Relaxed surfaces of NaSr3SiS3 (Pban)

Miller indices refer to the conventional cell with roughly a = 6.0 Å, b = 12.0 Å, c = 23.6 Å. A slab's termination, or an adsorbate's site, needn't be the most stable one. Unless it was free, the lattice is the bulk crystal's, which may come from another functional.

A (001) slab (8 Na, 24 S, 8 Si and 24 Sr atoms), relaxed in r2SCAN with the first 32 atoms held:
64
Lattice="6.0403 0 0 0 11.9838 0 0 0 36.2814" pbc="T T F"
S 0.124 1.423 13.489
Sr 3.135 1.566 13.483
Sr 5.925 4.426 13.483
S 2.897 4.569 13.489
S 5.917 7.415 13.489
Sr 2.905 7.557 13.483
Sr 0.115 10.418 13.483
S 3.144 10.56 13.489
Sr 0.042 1.478 16.494
S 3.063 1.52 16.491
Sr 2.979 4.514 16.494
S 5.998 4.472 16.491
S 2.978 7.512 16.491
Sr 5.999 7.47 16.494
S 0.043 10.464 16.491
Sr 3.062 10.506 16.494
S 0.01 1.493 19.521
Sr 3.03 1.502 19.519
S 3.01 4.498 19.521
Sr 6.03 4.49 19.519
Sr 3.01 7.494 19.519
S 6.03 7.485 19.521
Sr 0.01 10.482 19.519
S 3.03 10.49 19.521
S 3.01 1.493 22.544
Sr 6.03 1.502 22.546
S 0.01 4.498 22.544
Sr 3.03 4.49 22.546
Sr 0.01 7.494 22.546
S 3.03 7.485 22.544
Sr 3.01 10.482 22.546
S 6.03 10.49 22.544
Na 2.2 1.139 7.812
Na 0.82 4.853 7.812
Na 3.84 7.131 7.812
Na 5.221 10.845 7.812
Si 5.353 2.145 8.293
Si 3.707 3.847 8.293
Si 0.687 8.137 8.293
Si 2.333 9.839 8.293
Si 3.702 2.156 10.085
Si 5.359 3.835 10.085
Si 2.339 8.148 10.085
Si 0.682 9.827 10.085
Na 0.59 1.187 10.756
Na 2.43 4.805 10.756
Na 5.451 7.179 10.756
Na 3.61 10.797 10.756
Sr 3.017 1.497 25.581
S 6.037 1.499 25.57
Sr 0.003 4.495 25.581
S 3.023 4.493 25.57
S 0.003 7.491 25.57
Sr 3.023 7.489 25.581
S 3.017 10.484 25.57
Sr 6.037 10.487 25.581
Sr 6.039 1.498 28.535
Sr 3.021 4.493 28.535
Sr 0.001 7.49 28.535
Sr 3.019 10.485 28.535
S 3.019 1.497 28.596
S 0.001 4.494 28.596
S 3.022 7.489 28.596
S 6.039 10.486 28.596

A (010) slab (8 Na, 24 S, 8 Si and 24 Sr atoms), relaxed in r2SCAN:
64
Lattice="6.0403 0 0 0 23.6117 0 0 0 25.0468" pbc="T T F"
Na 3.558 1.67 7.934
Na 5.502 21.942 7.934
S 3.151 4.362 7.968
S 0.053 7.284 8.025
Sr 3.069 7.316 8.043
S 3.034 10.314 7.988
S 6.027 13.297 7.988
S 2.967 16.327 8.025
Sr 5.992 16.296 8.043
S 5.909 19.249 7.968
Sr 0.013 10.298 8.061
Sr 3.007 13.313 8.061
Sr 0.12 4.316 8.192
Sr 2.9 19.295 8.192
Si 0.646 0.849 8.775
Si 2.374 22.763 8.775
Si 2.309 0.893 10.494
Si 0.711 22.718 10.494
Sr 2.915 4.284 10.959
S 2.987 7.292 11.001
Sr 6.008 7.295 11.031
Sr 3.014 10.302 10.999
S 6.034 10.304 11.02
Sr 0.006 13.31 10.999
S 3.026 13.308 11.02
S 0.033 16.32 11.001
Sr 3.052 16.317 11.031
Sr 0.105 19.328 10.959
S 5.924 4.296 11.102
S 3.137 19.315 11.102
Na 5.381 1.527 11.404
Na 3.68 22.085 11.404
Na 2.361 1.527 13.643
Na 0.659 22.085 13.643
S 2.903 4.296 13.945
S 0.117 19.315 13.945
Sr 2.988 7.295 14.016
S 6.007 7.292 14.046
S 3.014 10.304 14.027
Sr 6.034 10.302 14.047
S 0.006 13.308 14.027
Sr 3.026 13.31 14.047
Sr 0.032 16.317 14.016
S 3.053 16.32 14.046
Sr 5.935 4.284 14.088
Sr 3.126 19.328 14.088
Si 5.329 0.893 14.552
Si 3.731 22.718 14.552
Si 3.666 0.849 16.272
Si 5.394 22.763 16.272
Sr 3.141 4.316 16.855
Sr 5.92 19.295 16.855
Sr 0.048 7.316 17.004
S 3.073 7.284 17.022
Sr 3.033 10.298 16.986
Sr 6.027 13.313 16.986
Sr 2.972 16.296 17.004
S 5.987 16.327 17.022
Na 0.538 1.67 17.113
S 0.131 4.362 17.079
S 0.014 10.314 17.059
S 3.006 13.297 17.059
S 2.889 19.249 17.079
Na 2.482 21.942 17.113

A (100) slab (16 Na, 48 S, 16 Si and 48 Sr atoms), relaxed in r2SCAN:
128
Lattice="11.9838 0 0 0 23.6117 0 0 0 25.8152" pbc="T T F"
Si 8.307 0.822 7.598
Si 9.669 22.79 7.598
Na 4.84 1.687 7.777
Na 1.152 21.925 7.777
S 4.622 4.368 8.263
Sr 7.637 4.393 8.333
S 7.558 7.323 8.33
S 10.417 16.289 8.33
S 1.37 19.244 8.263
Sr 10.339 19.219 8.333
S 1.55 7.265 8.422
Sr 4.536 7.32 8.389
Sr 1.512 10.288 8.444
S 4.507 10.32 8.363
Sr 7.508 10.318 8.423
S 10.505 10.293 8.387
S 1.485 13.292 8.363
Sr 4.48 13.324 8.444
S 7.47 13.319 8.387
Sr 10.468 13.293 8.423
Sr 1.456 16.292 8.389
S 4.442 16.347 8.422
S 10.616 4.308 8.537
Sr 10.556 7.284 8.483
Sr 7.42 16.328 8.483
S 7.36 19.304 8.537
Sr 1.602 4.275 8.578
Sr 4.39 19.336 8.578
Na 10.968 1.579 8.825
Na 7.008 22.033 8.825
Si 2.135 0.87 8.965
Si 3.857 22.742 8.965
Si 3.827 0.883 10.656
Na 7.188 1.509 10.749
Na 10.788 22.103 10.749
Si 2.165 22.729 10.656
Sr 4.454 4.26 11.265
S 7.436 4.264 11.259
S 10.54 19.348 11.259
Sr 1.538 19.352 11.265
Sr 1.49 7.267 11.434
S 4.487 7.273 11.357
Sr 7.485 7.28 11.352
S 10.476 7.264 11.449
S 1.498 10.292 11.409
Sr 4.494 10.298 11.377
S 7.489 10.3 11.389
Sr 10.486 10.291 11.397
Sr 1.498 13.314 11.377
S 4.494 13.32 11.409
Sr 7.49 13.321 11.397
S 10.486 13.311 11.389
S 1.505 16.338 11.357
Sr 4.501 16.345 11.434
S 7.5 16.348 11.449
Sr 10.491 16.332 11.352
Sr 10.434 4.232 11.505
S 1.447 4.255 11.531
S 4.545 19.357 11.531
Sr 7.542 19.379 11.505
Na 1.164 1.507 12.002
Na 4.828 22.104 12.002
Si 9.832 0.879 12.068
Si 8.144 22.732 12.068
Si 8.144 0.879 13.747
Si 9.832 22.732 13.747
Na 4.828 1.507 13.813
Na 1.164 22.104 13.813
Sr 7.542 4.232 14.31
S 4.545 4.255 14.285
S 1.447 19.357 14.285
Sr 10.434 19.379 14.31
Sr 4.501 7.267 14.381
S 7.5 7.264 14.367
Sr 1.498 10.298 14.438
S 4.494 10.292 14.406
Sr 7.49 10.291 14.418
S 10.486 10.3 14.427
S 1.498 13.32 14.406
Sr 4.494 13.314 14.438
S 7.489 13.311 14.427
Sr 10.486 13.321 14.418
Sr 1.49 16.345 14.381
S 10.476 16.348 14.367
Sr 1.538 4.26 14.55
S 1.505 7.273 14.458
Sr 10.491 7.28 14.464
S 4.487 16.338 14.458
Sr 7.485 16.332 14.464
Sr 4.454 19.352 14.55
S 10.54 4.264 14.556
S 7.436 19.348 14.556
Na 10.788 1.509 15.066
Na 7.188 22.103 15.066
Si 2.165 0.883 15.16
Si 3.827 22.729 15.16
Si 3.857 0.87 16.85
Si 2.135 22.742 16.85
Na 7.008 1.579 16.991
Na 10.968 22.033 16.991
Sr 4.39 4.275 17.238
Sr 1.602 19.336 17.238
S 7.36 4.308 17.278
Sr 7.42 7.284 17.332
Sr 10.556 16.328 17.332
S 10.616 19.304 17.278
Sr 1.456 7.32 17.427
S 4.442 7.265 17.393
Sr 4.48 10.288 17.371
S 7.47 10.293 17.428
Sr 10.468 10.318 17.392
Sr 1.512 13.324 17.371
Sr 7.508 13.293 17.392
S 10.505 13.319 17.428
S 1.55 16.347 17.393
Sr 4.536 16.292 17.427
Sr 10.339 4.393 17.482
S 10.417 7.323 17.486
S 1.485 10.32 17.452
S 4.507 13.292 17.452
S 7.558 16.289 17.486
Sr 7.637 19.219 17.482
S 1.37 4.368 17.552
S 4.622 19.244 17.552
Na 1.152 1.687 18.038
Na 4.84 21.925 18.038
Si 9.669 0.822 18.217
Si 8.307 22.79 18.217

A (021) slab (16 Na, 48 S, 16 Si and 48 Sr atoms), relaxed in r2SCAN with the first 52 atoms held:
128
Lattice="6.0403 0 0 0 48.7202 0 0 0 27.9564" pbc="T T F"
S 5.917 6.729 11.55
S 0.124 31.089 11.55
Si 2.343 3.273 11.678
Si 3.698 27.633 11.678
Si 0.677 1.565 12.112
S 0.01 16.224 12.15
Si 5.363 25.926 12.112
S 6.03 40.584 12.15
Sr 3.03 16.227 12.158
Sr 3.01 40.587 12.158
Na 5.41 4.14 12.47
Na 0.631 28.5 12.47
S 3.01 13.293 12.894
Sr 6.03 13.293 12.903
Sr 0.01 37.654 12.903
S 3.03 37.653 12.894
Na 3.651 1.181 13.221
Na 2.39 25.541 13.221
Sr 5.925 22.797 13.508
Sr 0.115 47.157 13.508
Sr 2.979 10.355 13.623
S 2.897 22.827 13.647
Sr 3.062 34.715 13.623
S 3.144 47.187 13.647
S 5.998 10.363 13.665
S 0.043 34.723 13.665
S 2.897 7.429 14.31
Sr 2.979 19.9 14.333
S 5.998 19.893 14.291
S 3.144 31.789 14.31
S 0.043 44.253 14.291
Sr 3.062 44.26 14.333
Sr 5.925 7.459 14.449
Sr 0.115 31.819 14.449
Na 2.39 4.715 14.735
Na 3.651 29.075 14.735
S 3.01 16.963 15.063
Sr 6.03 16.962 15.054
Sr 0.01 41.322 15.054
S 3.03 41.323 15.063
Na 0.631 1.755 15.486
Na 5.41 26.116 15.486
Si 5.363 4.33 15.845
S 0.01 14.032 15.806
Sr 3.03 14.028 15.798
Si 0.677 28.69 15.845
Sr 3.01 38.388 15.798
S 6.03 38.392 15.806
Si 3.698 2.623 16.278
Si 2.343 26.983 16.278
S 5.917 23.527 16.406
S 0.124 47.887 16.406
Sr 0.041 21.035 7.832
S 3.059 21.159 7.792
Sr 5.999 45.395 7.832
S 2.981 45.519 7.792
S 0.02 18.259 8.491
S 6.02 42.619 8.491
Sr 3.042 18.325 8.574
Sr 2.999 42.685 8.574
Na 3.993 3.245 9.289
S 3.017 15.411 9.251
Sr 6.037 15.404 9.305
Na 2.047 27.605 9.289
Sr 0.003 39.764 9.305
S 3.023 39.772 9.251
Na 5.426 0.232 9.918
Na 0.615 24.592 9.918
Si 0.782 2.781 9.959
Sr 2.988 12.532 10.038
S 6.007 12.508 9.996
Si 5.259 27.141 9.959
S 0.033 36.868 9.996
Sr 3.052 36.893 10.038
Si 2.401 1.104 10.523
Si 3.639 25.464 10.523
S 0.109 21.988 10.568
Sr 3.133 22.081 10.621
S 5.932 46.348 10.568
Sr 2.908 46.441 10.621
S 2.94 9.613 10.688
S 3.1 33.973 10.688
Sr 5.96 9.612 10.804
Sr 0.081 33.972 10.804
Sr 0.034 19.109 11.4
S 3.057 19.144 11.423
S 2.983 43.504 11.423
Sr 6.006 43.469 11.4
Sr 2.845 6.771 11.489
Sr 3.195 31.131 11.489
S 3.057 11.111 16.533
Sr 2.845 23.485 16.467
S 2.983 35.471 16.533
Sr 3.195 47.845 16.467
Sr 0.034 11.146 16.556
Sr 6.006 35.506 16.556
Sr 5.96 20.643 17.152
Sr 0.081 45.003 17.152
Sr 3.133 8.174 17.335
S 2.94 20.643 17.269
Sr 2.908 32.534 17.335
S 3.1 45.003 17.269
Si 3.639 4.791 17.434
S 0.109 8.268 17.388
Si 2.401 29.151 17.434
S 5.932 32.628 17.388
Sr 2.988 17.723 17.919
Sr 3.052 42.083 17.919
Si 5.259 3.114 17.997
Na 0.615 5.664 18.038
S 6.007 17.748 17.961
Si 0.782 27.474 17.997
Na 5.426 30.024 18.038
S 0.033 42.108 17.961
Na 2.047 2.65 18.667
S 3.017 14.844 18.705
Sr 6.037 14.852 18.651
Na 3.993 27.01 18.667
Sr 0.003 39.212 18.651
S 3.023 39.204 18.705
Sr 3.042 11.93 19.383
Sr 2.999 36.29 19.383
S 0.02 11.996 19.465
S 6.02 36.356 19.465
Sr 0.041 9.221 20.124
Sr 5.999 33.581 20.124
S 3.059 9.097 20.164
S 2.981 33.457 20.164
